Relaxed point defects in Y2Hf3N6 (C2/m)

Each is one defect in a periodic cell, named by the atoms that it adds and removes. Nearby atoms may have rearranged, and its site needn't be the most stable one. Unless it was free, the lattice is the bulk crystal's, which may come from another functional.

One interstitial He atom (HeHf15N30Y10), relaxed in r2SCAN with the lattice free:
56
Lattice="7.5402 0 -5.5165 0 9.7415 0 -0.9403 -24.3537 11.0346" pbc="T T T"
Y 7.525 1.619 -5.506
Y 7.525 8.075 -5.506
N 5.7 1.694 -3.957
N 5.701 7.999 -3.957
N 5.542 4.847 -3.91
Hf 6.585 -3.303 -2.753
Hf 6.585 3.255 -2.753
Hf 6.585 -0.024 -2.749
N 4.636 -3.167 -1.551
N 4.799 -0.024 -1.591
N 4.636 3.119 -1.551
Y 5.642 -8.126 0.01
He 5.643 -4.894 0.01
Y 2.811 -3.248 0.008
Y 5.642 -1.663 0.01
Y 2.811 3.2 0.008
N 6.648 -12.909 1.571
N 6.485 -9.766 1.61
N 3.817 -8.046 1.564
N 6.647 -6.622 1.57
N 3.656 -4.895 1.616
N 0.989 -3.173 1.561
N 3.817 -1.744 1.564
N 0.83 -0.024 1.609
N 0.989 3.125 1.561
Hf 4.699 -13.044 2.772
Hf 4.699 -9.766 2.768
Hf 1.872 -8.175 2.768
Hf 4.699 -6.487 2.772
Hf 1.872 -4.895 2.768
Hf 1.872 -1.615 2.768
N 5.742 -14.636 3.929
N 2.914 -9.766 3.927
N 0.088 -4.895 3.92
N 5.583 -17.789 3.976
N 2.755 -12.915 3.975
N 5.583 -11.484 3.977
N -0.073 -8.046 3.972
N 2.755 -6.616 3.975
N -0.073 -1.744 3.972
Y 3.759 -17.864 5.526
Y 0.933 -12.99 5.528
Y 3.759 -11.408 5.526
Y 0.933 -6.541 5.528
N 1.932 -17.789 7.078
N 1.77 -14.636 7.123
N 1.932 -11.484 7.078
Hf 2.818 -22.786 8.283
Hf 2.811 -19.506 8.278
Hf -0.015 -17.915 8.288
Hf 2.818 -16.228 8.283
Hf -0.008 -14.636 8.292
Hf -0.014 -11.357 8.288
N 1.034 -19.507 9.448
N 0.871 -22.659 9.493
N 0.871 -16.354 9.493
